Relaxed point defects in LiDyW2O8 (P2/c)

Each is one defect in a periodic cell, named by the atoms that it adds and removes. Nearby atoms may have rearranged, and its site needn't be the most stable one. Unless it was free, the lattice is the bulk crystal's, which may come from another functional.

Dy in place of one O atom (Dy9Li8O63W16, charge +5), loosely relaxed in r2SCAN:
96
Lattice="9.9677 -5.8356 -0.0502 -9.9677 -5.8356 0.0502 -0.7409 -5.8356 -9.9655" pbc="T T T"
W 5.48 -10.667 -9.785
W 0.513 -10.605 -9.839
W 0.542 -16.473 -9.67
W -4.497 -10.538 -9.743
Li -1.981 -15.407 -9.389
O -0.487 -12.252 -9.062
O -2.712 -13.721 -8.95
O -5.361 -12.258 -8.962
O 4.544 -12.32 -9.025
O 2.451 -13.962 -8.946
O -2.955 -11.079 -8.906
O 2.501 -8.079 -8.882
O -0.404 -6.479 -8.928
O 1.921 -11.307 -8.766
O 6.98 -11.175 -8.83
O -2.661 -8.019 -8.796
O -7.974 -11.27 -8.652
O -0.139 -9.484 -8.622
O 4.789 -9.517 -8.623
O -0.218 -15.322 -8.495
O -5.256 -9.548 -8.487
Dy 0.91 -13.142 -7.672
Li 3.144 -10.124 -7.574
Li -1.854 -9.974 -7.571
Dy -4.343 -13.46 -7.473
Dy -4.454 -7.712 -7.46
Dy 0.83 -7.671 -7.528
Li -6.785 -10.294 -7.439
O 6.536 -9.591 -6.389
O -3.47 -9.544 -6.352
O -0.788 -13.447 -6.253
O 1.641 -9.454 -6.308
O 4.243 -11.148 -6.151
O -9.04 -10.197 -6.187
O -1.033 -7.845 -6.184
O -5.671 -11.354 -6.083
O -3.14 -12.271 -5.994
O -0.647 -10.936 -5.972
Dy 8.682 -9.597 -5.982
O 4.14 -8.279 -5.977
O -6.201 -8.013 -6.031
O 1.676 -12.246 -5.82
O -3.37 -6.611 -5.844
O 1.865 -6.693 -5.74
W -4.181 -10.678 -5.19
W 5.707 -10.714 -5.209
W 0.906 -10.468 -5.065
W -1.566 -12.461 -4.848
W -1.827 -7.067 -4.813
W 3.548 -7.114 -4.796
W -6.729 -6.911 -4.718
W 1.107 -5.199 -4.656
O -2.329 -5.175 -4.304
O 7.928 -8.185 -4.119
O -0.16 -6.472 -4.084
O -2.631 -11.062 -3.994
O 2.422 -11.028 -3.958
O -4.822 -9.542 -3.989
O 5.032 -6.493 -3.931
O -5.141 -6.375 -3.864
O 0.1 -3.918 -3.872
O 5.329 -9.638 -3.849
O 0.288 -9.325 -3.827
O 2.7 -5.224 -3.829
O -0.243 -11.949 -3.664
O -2.414 -8.177 -3.59
O 2.767 -8.081 -3.537
O -7.41 -8.024 -3.523
Dy -1.383 -10.015 -2.473
Dy 3.578 -9.941 -2.43
Li -3.942 -7.2 -2.391
Li 5.976 -7.221 -2.352
Dy -1.629 -4.021 -2.358
Dy 3.739 -3.874 -2.368
Li -8.925 -7.291 -2.292
Li 1.224 -7.87 -2.126
O 4.432 -8.019 -1.421
O -0.618 -8.015 -1.314
O -5.408 -7.915 -1.307
O -2.668 -6.093 -1.289
O -0.572 -2.183 -1.298
O 2.202 -6.395 -1.079
O 7.271 -6.348 -1.131
O -3.004 -9.558 -0.976
O 1.875 -9.526 -0.987
O -7.707 -6.326 -0.983
O 4.68 -5.26 -0.987
O -0.279 -5.138 -1.02
O 1.983 -3.658 -1.046
O -3.227 -3.478 -0.981
O -5.291 -5.206 -0.881
O -0.355 -10.962 -0.755
W 3.741 -6.931 -0.214
W -1.274 -6.77 -0.224
W -6.184 -6.877 -0.084
W -1.253 -1.084 -0.064

Dy in place of one O atom (Dy9Li8O63W16, charge -1), loosely relaxed in r2SCAN:
96
Lattice="9.9677 -5.8356 -0.0502 -9.9677 -5.8356 0.0502 -0.7409 -5.8356 -9.9655" pbc="T T T"
W 5.44 -10.626 -9.929
W 0.479 -16.472 -9.848
W -4.45 -10.551 -9.725
W 0.585 -10.65 -9.665
O 4.583 -12.34 -9.108
O 2.403 -13.946 -8.958
O -5.374 -12.267 -8.986
O 6.939 -11.164 -8.96
O -0.419 -6.47 -9.02
O -0.358 -12.36 -8.902
O 2.37 -7.93 -8.923
O -2.734 -13.756 -8.831
O 2.086 -11.242 -8.777
O -7.995 -11.11 -8.814
O -2.947 -11.09 -8.802
O -2.688 -7.951 -8.805
O -0.312 -15.325 -8.712
O 4.767 -9.504 -8.725
O -5.183 -9.48 -8.52
O -0.135 -9.526 -8.5
Li -2.163 -15.47 -8.438
Dy 0.809 -13.665 -7.485
Li 3.285 -10.257 -7.482
Li -6.683 -10.221 -7.423
Dy 0.709 -7.588 -7.435
Dy -4.379 -13.409 -7.339
Li -1.778 -9.701 -7.3
Dy -4.406 -7.501 -7.343
O 1.677 -9.489 -6.385
O 6.412 -9.464 -6.41
O 4.397 -11.472 -6.318
O -9.228 -9.892 -6.299
O -3.512 -9.399 -6.281
O -0.979 -13.488 -6.206
O -6.258 -8.205 -6.155
O -1.064 -8.113 -6.228
O -5.593 -11.267 -6.097
O -0.663 -10.928 -5.967
O 4.051 -8.155 -5.969
O 2.005 -6.577 -5.984
O -2.998 -6.338 -6.018
O 1.673 -12.328 -5.938
O -3.179 -12.171 -5.932
Dy 8.458 -9.639 -5.53
W 0.945 -10.539 -5.161
W 5.736 -10.78 -5.122
W -4.173 -10.581 -5.126
W 0.785 -5.339 -4.997
W -1.429 -6.869 -4.94
W -1.587 -12.44 -4.784
W -6.709 -7.01 -4.836
W 3.478 -6.991 -4.722
O 2.53 -11.088 -4.121
O -2.585 -10.93 -3.974
O -5.127 -6.49 -3.967
O -2.501 -5.233 -3.994
O -4.884 -9.518 -3.876
O 0.439 -9.408 -3.864
O 7.797 -8.066 -3.892
O 5.009 -6.417 -3.884
O 2.511 -5.405 -3.909
O 5.277 -9.623 -3.81
O 0.031 -3.895 -3.843
O -0.123 -12.01 -3.739
O 0.032 -6.569 -3.66
O -7.43 -8.045 -3.582
O -2.171 -7.964 -3.567
O 2.758 -8.107 -3.539
Dy -1.348 -9.732 -2.558
Li -3.733 -7.29 -2.616
Dy 3.517 -9.986 -2.487
Li 6.088 -7.58 -2.515
Dy 3.436 -4.049 -2.491
Li -8.996 -7.292 -2.405
Li 1.168 -7.549 -2.345
Dy -1.442 -4.196 -2.303
O 4.44 -8.056 -1.415
O -5.519 -7.99 -1.338
O -0.575 -2.217 -1.303
O -0.539 -8 -1.202
O 7.189 -6.405 -1.184
O -3.069 -9.522 -1.116
O 1.812 -9.471 -1.127
O 2.238 -6.362 -1.077
O -7.666 -6.247 -1.148
O -2.607 -6.178 -1.139
O -0.358 -11.07 -0.972
O 4.623 -5.23 -1.039
O -3.137 -3.542 -0.988
O -5.242 -5.187 -0.925
O 1.93 -3.666 -0.93
O -0.23 -5.212 -0.819
W 3.76 -6.951 -0.212
W -6.186 -6.854 -0.157
W -1.207 -6.821 -0.068
W -1.3 -1.071 -0.143

Dy in place of one O atom (Dy9Li8O63W16, charge +4, atomic moments summing to 0.9 μB), loosely relaxed in r2SCAN:
96
Lattice="9.9677 -5.8356 -0.0502 -9.9677 -5.8356 0.0502 -0.7409 -5.8356 -9.9655" pbc="T T T"
W 0.6 -16.334 -9.771
Li -1.983 -15.103 -9.765
W 5.424 -10.495 -9.804
W -4.474 -10.404 -9.819
W 0.546 -10.442 -9.779
O -5.358 -12.156 -9.004
O 4.62 -12.214 -9.042
O -0.454 -12.106 -9.031
O -2.959 -10.937 -8.91
O 7.052 -10.861 -8.872
O 2.327 -7.77 -8.852
O -0.42 -6.257 -8.875
O 2.312 -13.683 -8.822
O -2.674 -13.586 -8.838
O 1.994 -11.028 -8.794
O -2.711 -7.743 -8.813
O -7.896 -10.929 -8.75
O -0.247 -15.204 -8.565
O -5.235 -9.401 -8.569
O -0.211 -9.358 -8.587
O 4.725 -9.414 -8.595
Dy 0.6 -13.157 -7.503
Dy -4.425 -13.372 -7.39
Li -6.494 -10.421 -7.418
Li -1.734 -10.101 -7.389
Dy -4.468 -7.605 -7.384
Li 3.241 -10.115 -7.309
Dy 0.672 -7.59 -7.349
Dy 8.315 -10.277 -7.117
O -3.456 -9.55 -6.297
O 1.53 -9.509 -6.255
O 6.436 -9.517 -6.251
O -5.417 -11.5 -6.162
O -0.446 -11.429 -6.185
O 4.467 -11.418 -6.164
O -0.882 -14.138 -6.076
O -3.008 -6.443 -6.095
O -2.985 -12.398 -6.028
O -1.047 -8.341 -5.991
O 3.976 -8.3 -6.029
O -0.396 -5.822 -6.001
O 1.916 -12.358 -5.948
O -6.064 -8.275 -5.94
O 2.012 -6.452 -5.909
W -3.99 -10.788 -5.147
W 0.946 -10.714 -5.093
W 5.814 -10.727 -5.037
W -1.496 -12.878 -4.85
W -1.686 -7.124 -4.88
W 3.544 -7.084 -4.792
W -6.555 -7.006 -4.777
W 0.937 -5.374 -4.561
O -2.381 -11.17 -4.118
O 2.54 -11.083 -4.056
O -2.476 -5.259 -4.103
O 5.106 -6.65 -3.969
O -0.012 -12.372 -3.906
O -4.963 -6.512 -3.902
O 2.733 -5.315 -3.938
O -4.687 -9.798 -3.844
O 0.193 -9.704 -3.829
O 5.149 -9.653 -3.815
O 0.32 -3.892 -3.822
O 7.693 -8.084 -3.704
O -0.172 -6.657 -3.72
O -2.452 -8.09 -3.607
O 2.658 -8.04 -3.574
O -7.304 -7.982 -3.499
Dy -1.583 -9.969 -2.505
Dy 3.4 -9.869 -2.411
Li 6.109 -7.452 -2.353
Li -3.874 -7.246 -2.357
Dy -1.541 -4.039 -2.423
Dy 3.563 -3.937 -2.437
Li -8.844 -7.357 -2.318
Li 1.121 -7.581 -2.159
O -5.523 -7.886 -1.274
O 4.363 -7.948 -1.305
O -0.554 -2.065 -1.262
O -0.694 -7.948 -1.213
O 7.301 -6.11 -1.165
O -2.674 -6.001 -1.245
O 2.255 -6.18 -1.09
O -3.093 -9.327 -0.96
O 1.798 -9.245 -0.994
O -7.689 -6.06 -1.049
O -5.26 -5.089 -0.952
O -0.251 -5.076 -0.994
O 4.676 -5.107 -0.959
O 1.914 -3.458 -1.027
O -3.152 -3.364 -1.047
O -0.313 -10.849 -0.869
W -1.278 -6.624 -0.158
W 3.722 -6.791 -0.131
W -6.177 -6.744 -0.094
W -1.227 -0.908 -0.11

Dy in place of one Li atom (Dy9Li7O64W16, charge +2), loosely relaxed in r2SCAN:
96
Lattice="9.9677 -5.8356 -0.0502 -9.9677 -5.8356 0.0502 -0.7409 -5.8356 -9.9655" pbc="T T T"
W 0.532 -16.417 -9.893
W 5.335 -10.585 -9.852
W 0.434 -10.67 -9.768
W -4.506 -10.626 -9.795
O -5.527 -12.268 -8.987
O 4.514 -12.289 -9.029
O 2.255 -8.008 -8.961
O 2.391 -13.933 -8.894
O -0.529 -12.314 -8.95
O 6.859 -11.177 -8.892
O -2.631 -7.974 -8.936
O -0.555 -6.279 -8.907
O -2.64 -13.984 -8.777
O -3.102 -11.316 -8.754
O 1.882 -11.291 -8.757
O -8.005 -11.162 -8.83
O -0.093 -15.217 -8.682
O -5.135 -9.466 -8.605
O -0.23 -9.497 -8.608
O 4.717 -9.458 -8.643
Dy 0.782 -13.299 -7.491
Li -1.801 -10.299 -7.467
Li -6.738 -10.163 -7.489
Dy 8.165 -10.066 -7.518
Dy -4.25 -7.577 -7.466
Dy 0.643 -7.577 -7.471
Dy -4.389 -13.299 -7.446
Li 3.134 -10.16 -7.445
O -8.322 -9.46 -6.294
O -3.375 -9.498 -6.328
O 1.531 -9.466 -6.331
O 6.457 -9.382 -6.303
O -0.966 -13.987 -6.161
O -5.485 -11.296 -6.183
O -0.499 -11.32 -6.186
O 4.403 -11.166 -6.107
O 3.971 -8.102 -6.093
O -0.493 -5.348 -6.101
O -3.073 -12.313 -5.991
O 1.925 -12.269 -5.952
O -5.859 -8.013 -5.974
O -0.974 -7.98 -6.002
O 1.852 -6.456 -5.961
O -3.047 -6.28 -6.032
W -4.038 -10.672 -5.17
W 0.903 -10.627 -5.142
W 5.833 -10.583 -5.093
W 1.028 -4.754 -5.136
W -1.531 -12.791 -4.88
W -6.53 -6.871 -4.784
W 3.416 -6.948 -4.848
W -1.584 -6.849 -4.766
O -2.449 -11.105 -4.082
O 2.57 -5.195 -4.071
O 2.473 -11.005 -4.046
O 4.947 -6.438 -3.961
O -2.516 -5.152 -4.004
O -0.033 -12.274 -3.943
O -4.702 -9.613 -3.892
O 0.152 -9.575 -3.917
O 5.239 -9.433 -3.876
O 0.364 -3.652 -3.896
O -5.032 -6.276 -3.82
O -0.102 -6.298 -3.819
O 7.729 -8.044 -3.722
O -7.255 -7.954 -3.573
O -2.355 -7.951 -3.607
O 2.652 -7.998 -3.638
Li 6.057 -7.412 -2.574
Dy -1.543 -9.876 -2.489
Dy 3.551 -9.855 -2.511
Li -8.891 -7.329 -2.484
Dy -1.322 -4.038 -2.482
Dy 3.55 -3.97 -2.511
Li 1.046 -7.411 -2.449
Li -3.938 -7.331 -2.435
O 4.451 -7.996 -1.385
O -0.509 -2.113 -1.367
O -5.578 -7.954 -1.349
O -0.628 -8.043 -1.301
O 7.208 -6.294 -1.207
O -3.229 -9.484 -1.077
O 1.864 -9.432 -1.145
O 2.159 -6.433 -1.063
O -7.798 -6.273 -1.101
O 1.838 -3.772 -1.079
O -3.017 -3.734 -1.055
O -0.346 -10.985 -0.969
O -2.83 -6.433 -1.03
O 4.535 -5.192 -0.952
O -0.413 -5.268 -0.893
O -5.336 -5.168 -0.927
W 3.688 -6.945 -0.174
W -1.279 -1.01 -0.208
W -1.332 -6.954 -0.092
W -6.299 -6.869 -0.137

Dy in place of one W atom (Dy9Li8O64W15, charge -3), loosely relaxed in r2SCAN:
96
Lattice="9.9677 -5.8356 -0.0502 -9.9677 -5.8356 0.0502 -0.7409 -5.8356 -9.9655" pbc="T T T"
W 5.485 -10.764 -9.88
Dy 0.486 -16.38 -9.772
W -4.519 -10.602 -9.774
W 0.504 -10.637 -9.825
O 2.186 -14.084 -9.06
O -2.732 -13.821 -8.99
O 4.37 -12.37 -8.968
O -5.299 -12.347 -9.012
O -0.495 -12.261 -9.016
O 2.476 -8.303 -8.998
O -0.562 -6.609 -8.887
O 1.947 -11.316 -8.846
O -2.996 -11.156 -8.848
O -2.624 -8.239 -8.845
O 6.825 -11.44 -8.725
O 4.883 -9.568 -8.682
O -7.842 -11.614 -8.593
O -5.209 -9.495 -8.565
O -0.107 -9.478 -8.637
O -0.425 -15.174 -8.343
Li 3.195 -10.17 -7.7
Li -1.824 -9.921 -7.626
Dy 0.923 -7.501 -7.585
Dy 0.562 -13.552 -7.542
Li 8.185 -10.272 -7.532
Dy -4.209 -7.53 -7.521
Dy -4.25 -13.474 -7.445
Li -6.811 -10.315 -7.443
O 1.678 -9.501 -6.51
O 6.589 -9.481 -6.385
O -3.347 -9.43 -6.333
O 4.372 -11.128 -6.18
O -8.336 -9.475 -6.242
O -0.623 -11.106 -6.146
O -5.895 -7.939 -6.058
O -0.836 -7.83 -6.095
O 4.007 -7.846 -6.098
O 1.776 -12.326 -5.969
O -5.577 -11.051 -6.047
O -0.633 -5.181 -6.008
O -0.927 -13.73 -5.889
O -3.189 -12.254 -5.866
O -3.169 -6.442 -5.897
O 1.774 -6.396 -5.834
W 0.92 -10.558 -5.304
W 5.839 -10.579 -5.186
W -4.063 -10.517 -5.13
W 0.878 -4.699 -5.082
W -6.604 -6.853 -4.836
W -1.565 -6.826 -4.817
W 3.4 -6.77 -4.786
W -1.619 -12.61 -4.71
O 0.307 -9.346 -4.151
O 2.459 -10.985 -4.149
O -2.502 -10.907 -3.985
O 5.19 -9.432 -3.989
O -2.578 -5.163 -4.004
O 2.496 -5.11 -3.978
O -4.694 -9.369 -3.913
O -5.124 -6.256 -3.85
O -0.138 -11.977 -3.768
O -0.147 -6.203 -3.785
O 4.901 -6.217 -3.833
O 0.274 -3.551 -3.835
O -2.238 -7.989 -3.652
O -7.266 -7.965 -3.613
O 2.753 -7.945 -3.647
O 7.651 -7.913 -3.583
Dy -1.086 -9.871 -2.505
Dy 3.456 -9.915 -2.501
Li 6.009 -7.405 -2.452
Li -3.921 -7.278 -2.527
Dy -1.443 -4.056 -2.483
Dy 3.678 -3.944 -2.482
Li -8.937 -7.368 -2.427
Li 1.225 -7.708 -2.319
O 1.607 -9.492 -1.647
O 4.406 -8.017 -1.4
O -0.58 -7.933 -1.393
O -5.388 -7.974 -1.328
O -0.545 -2.248 -1.342
O -2.748 -6.263 -1.191
O -2.948 -9.747 -1.078
O -7.649 -6.491 -1.124
O 2.17 -6.406 -1.124
O -3.16 -3.674 -1.092
O 1.936 -3.736 -1.121
O 7.039 -6.598 -0.965
O 4.617 -5.249 -0.961
O -0.605 -11.202 -0.916
O -0.344 -5.146 -0.939
O -5.387 -5.167 -0.843
W 3.637 -6.993 -0.166
W -1.297 -6.843 -0.189
W -6.242 -6.945 -0.065
W -1.263 -1.17 -0.102

Dy in place of one W atom (Dy9Li8O64W15, charge -2, atomic moments summing to 0.8 μB), loosely relaxed in r2SCAN:
96
Lattice="9.9677 -5.8356 -0.0502 -9.9677 -5.8356 0.0502 -0.7409 -5.8356 -9.9655" pbc="T T T"
Dy 0.551 -16.42 -9.853
W 5.445 -10.782 -9.867
W -4.514 -10.706 -9.774
W 0.487 -10.7 -9.826
O 2.189 -14.134 -9.031
O -2.55 -14.017 -8.958
O -5.356 -12.421 -8.991
O 4.363 -12.395 -8.954
O -0.492 -12.33 -9.003
O 2.418 -8.358 -8.998
O -2.605 -8.264 -8.876
O -0.585 -6.576 -8.878
O -3.049 -11.364 -8.766
O 1.898 -11.4 -8.79
O 6.801 -11.472 -8.727
O 4.884 -9.569 -8.681
O -0.121 -9.52 -8.657
O -7.873 -11.638 -8.592
O -5.158 -9.54 -8.595
O -0.488 -15.145 -8.311
Li 3.171 -10.146 -7.672
Li -1.901 -9.917 -7.726
Dy 0.885 -7.512 -7.586
Dy -4.129 -13.432 -7.499
Dy 0.707 -13.363 -7.487
Li -6.815 -10.313 -7.513
Li 8.063 -10.342 -7.538
Dy -4.185 -7.544 -7.531
O -8.382 -9.454 -6.366
O 1.676 -9.455 -6.446
O 6.601 -9.456 -6.398
O -3.336 -9.413 -6.35
O -0.614 -11.036 -6.102
O 4.342 -11.044 -6.127
O -0.836 -7.778 -6.057
O 4.094 -7.744 -6.129
O -0.921 -13.64 -5.966
O -5.619 -10.95 -6.035
O -5.886 -7.853 -6.048
O -0.659 -5.145 -6.04
O 1.774 -12.265 -5.908
O -3.219 -12.211 -5.851
O -3.195 -6.407 -5.88
O 1.752 -6.381 -5.852
W 0.908 -10.49 -5.225
W 5.835 -10.514 -5.178
W -4.093 -10.463 -5.135
W 0.869 -4.651 -5.14
W -6.592 -6.799 -4.796
W -1.596 -6.77 -4.802
W 3.388 -6.731 -4.829
W -1.63 -12.575 -4.738
O 2.433 -10.965 -4.084
O 0.31 -9.286 -4.053
O -2.553 -10.906 -3.976
O 5.239 -9.322 -3.996
O -2.601 -5.117 -3.983
O 2.439 -5.071 -4.018
O -4.664 -9.276 -3.915
O 0.31 -3.44 -3.934
O -0.176 -11.925 -3.753
O -5.144 -6.156 -3.787
O -0.2 -6.059 -3.769
O 4.828 -6.086 -3.803
O 2.798 -7.94 -3.699
O -7.229 -7.955 -3.607
O -2.232 -7.948 -3.636
O 7.679 -7.91 -3.621
Li -3.968 -7.362 -2.555
Dy -1.195 -9.904 -2.525
Dy 3.585 -9.93 -2.518
Li 6.024 -7.382 -2.507
Li -8.915 -7.332 -2.46
Dy -1.323 -4.053 -2.54
Dy 3.7 -4.014 -2.528
Li 1.26 -7.808 -2.366
O 1.799 -9.473 -1.576
O -0.523 -7.999 -1.409
O 4.474 -8.04 -1.384
O -0.517 -2.235 -1.354
O -5.437 -8.025 -1.329
O -3.013 -9.766 -1.088
O -7.682 -6.522 -1.098
O -2.797 -6.475 -1.106
O 2.171 -6.479 -1.108
O -3.048 -3.852 -1.085
O 1.93 -3.841 -1.145
O 7.052 -6.606 -0.987
O -0.594 -11.17 -0.909
O 4.572 -5.279 -0.925
O -0.391 -5.22 -0.908
O -5.371 -5.227 -0.827
W 3.642 -7.05 -0.167
W -1.28 -6.948 -0.199
W -6.268 -7.014 -0.057
W -1.262 -1.17 -0.119

W in place of one O atom (Dy8Li8O63W17, charge +2), loosely relaxed in r2SCAN:
96
Lattice="9.9677 -5.8356 -0.0502 -9.9677 -5.8356 0.0502 -0.7409 -5.8356 -9.9655" pbc="T T T"
W 5.401 -10.623 -9.859
W 0.5 -16.4 -9.767
W 0.561 -10.628 -9.812
W -4.487 -10.492 -9.699
O -0.445 -12.288 -9.007
O 4.542 -12.34 -9.037
O -5.368 -12.223 -9.008
O 2.41 -7.921 -8.973
O -0.389 -6.433 -9.014
O -2.73 -13.748 -8.866
O 6.895 -11.201 -8.888
O -2.604 -7.954 -8.86
O 2.269 -13.856 -8.818
O 2.028 -11.176 -8.828
O -7.956 -11.079 -8.82
O -2.949 -11.05 -8.845
O -0.276 -15.292 -8.605
O -0.19 -9.532 -8.618
O 4.731 -9.516 -8.64
O -5.165 -9.393 -8.495
Li -2.163 -15.493 -8.245
Dy 0.73 -7.713 -7.572
Li 3.251 -10.314 -7.469
Li -1.783 -10.152 -7.515
Dy -4.439 -13.439 -7.404
Dy 0.557 -13.428 -7.419
Li -6.797 -9.968 -7.443
Dy -4.191 -7.401 -7.407
O 6.574 -9.496 -6.451
O 1.567 -9.59 -6.385
O -8.562 -9.535 -6.284
O -3.387 -9.448 -6.322
O -0.504 -11.473 -6.17
O 4.545 -11.355 -6.23
O -5.58 -11.226 -6.131
O -0.919 -8.054 -6.09
O -1.107 -14.082 -5.969
O 1.906 -12.394 -5.992
O -3.153 -12.305 -5.955
O -5.869 -8.128 -6.036
O 3.94 -8.07 -6.002
O 1.775 -6.512 -5.994
O -2.744 -6.149 -6.001
W -1.699 -4.26 -5.454
W 0.94 -10.718 -5.178
W -4.098 -10.639 -5.221
W 0.862 -4.958 -5.22
W 5.849 -10.684 -5.014
W -6.532 -6.98 -4.851
W 3.355 -6.922 -4.752
W -1.626 -12.675 -4.718
W -1.461 -7.016 -4.743
O -2.464 -11.058 -4.059
O 2.522 -11.069 -4.126
O 0.171 -9.662 -3.972
O 2.432 -5.234 -4.009
O -0.175 -3.889 -4.021
O -0.062 -12.301 -3.855
O -4.712 -9.606 -3.901
O 5.219 -9.5 -3.86
O 0.077 -6.563 -3.895
O -5.011 -6.374 -3.887
O 4.875 -6.412 -3.881
O -2.471 -5.361 -3.836
O -2.333 -8.067 -3.572
O -7.266 -8.029 -3.616
O 2.629 -8.035 -3.581
O 7.631 -7.979 -3.62
Dy 3.578 -4.05 -2.522
Dy -1.487 -9.876 -2.425
Dy 3.442 -9.921 -2.444
Li 5.949 -7.431 -2.4
Li -8.839 -7.313 -2.355
Li -3.843 -7.299 -2.444
Li 1.118 -7.43 -2.324
Dy -1.524 -4.035 -2.245
O -5.499 -7.937 -1.384
O 4.35 -8.052 -1.325
O -0.623 -7.992 -1.313
O -0.521 -2.15 -1.331
O 7.249 -6.288 -1.207
O -7.655 -6.193 -1.163
O -2.681 -6.144 -1.152
O 1.79 -9.412 -1.075
O 2.21 -6.353 -1.073
O 1.928 -3.649 -1.07
O -3.162 -9.465 -1.033
O 4.619 -5.253 -0.987
O -0.249 -5.221 -0.974
O -3.198 -3.476 -0.975
O -0.331 -11.014 -0.933
O -5.268 -5.121 -0.923
W -6.176 -6.805 -0.197
W -1.248 -1.015 -0.163
W 3.685 -6.944 -0.108
W -1.271 -6.819 -0.148

W in place of one O atom (Dy8Li8O63W17, charge +4), loosely relaxed in r2SCAN:
96
Lattice="9.9677 -5.8356 -0.0502 -9.9677 -5.8356 0.0502 -0.7409 -5.8356 -9.9655" pbc="T T T"
W 0.485 -16.541 -9.792
W 0.551 -10.712 -9.755
W 5.433 -10.714 -9.833
W -4.546 -10.664 -9.71
O 4.513 -12.386 -9.004
O -5.441 -12.339 -8.954
O -0.502 -6.501 -8.975
O 2.419 -14.084 -8.932
O -2.659 -13.963 -8.93
O -0.506 -12.345 -8.926
O -2.592 -8.178 -8.927
O 2.482 -8.2 -8.929
O 6.885 -11.382 -8.827
O -3.049 -11.295 -8.776
O -8.065 -11.386 -8.72
O 1.943 -11.424 -8.708
O -0.18 -15.354 -8.634
O -0.128 -9.559 -8.585
O 4.873 -9.544 -8.618
O -5.175 -9.543 -8.501
Li 7.899 -9.87 -8.261
Li 3.105 -10.025 -7.699
Dy 0.843 -13.414 -7.585
Li -6.877 -10.169 -7.587
Li -1.83 -10.15 -7.576
Dy 0.801 -7.63 -7.617
Dy -4.271 -13.411 -7.485
Dy -4.189 -7.609 -7.506
O 1.599 -9.491 -6.381
O 4.293 -10.911 -6.251
O -8.489 -9.551 -6.347
O 6.837 -9.591 -6.341
O -3.377 -9.473 -6.331
O -0.953 -7.855 -6.166
O -0.967 -13.806 -6.109
O -0.63 -11.202 -6.054
O -5.699 -11.038 -6.062
O 4.079 -7.908 -6.043
O -5.926 -7.848 -6.027
O 1.783 -6.485 -5.952
O -3.198 -12.21 -5.906
O 1.723 -12.339 -5.841
O -3.255 -6.421 -5.815
W 5.702 -10.643 -5.231
W -4.198 -10.543 -5.181
W 0.941 -4.895 -5.186
W -1.327 -3.728 -5.246
W 0.926 -10.537 -5.14
W -1.593 -6.877 -4.844
W 3.377 -6.862 -4.778
W -1.62 -12.37 -4.742
W -6.678 -6.893 -4.745
O 2.452 -10.974 -4.051
O -2.357 -4.965 -4.081
O 0.209 -9.403 -3.984
O 5.293 -9.421 -3.997
O -0.056 -6.36 -3.975
O -2.583 -10.993 -3.913
O -4.734 -9.394 -3.928
O 7.843 -8.081 -3.919
O -5.13 -6.176 -3.878
O 4.856 -6.238 -3.851
O 2.408 -5.219 -3.93
O 0.063 -3.698 -3.877
O -0.147 -12.04 -3.732
O -7.312 -8.04 -3.574
O 2.699 -8.017 -3.626
O -2.302 -7.937 -3.603
Dy 3.655 -9.889 -2.503
Li -3.904 -7.361 -2.471
Li 1.115 -7.344 -2.472
Li 5.958 -7.324 -2.472
Dy 3.648 -4.083 -2.502
Dy -1.363 -9.8 -2.409
Li -8.937 -7.388 -2.369
Dy -1.492 -4.088 -2.156
O -5.476 -8.018 -1.381
O 4.448 -8.033 -1.421
O -0.534 -2.2 -1.371
O -0.511 -7.986 -1.34
O -2.671 -6.252 -1.158
O 1.924 -9.673 -1.103
O -3.102 -9.618 -1.05
O 7.178 -6.444 -1.149
O -7.779 -6.499 -1.027
O 2.194 -6.481 -1.031
O 1.998 -3.8 -1.011
O -3.247 -3.654 -0.995
O -0.382 -11.065 -0.896
O -5.366 -5.26 -0.865
O -0.262 -5.263 -0.888
O 4.593 -5.272 -0.912
W -6.242 -6.99 -0.153
W 3.721 -7.022 -0.154
W -1.29 -1.127 -0.151
W -1.259 -6.918 -0.129
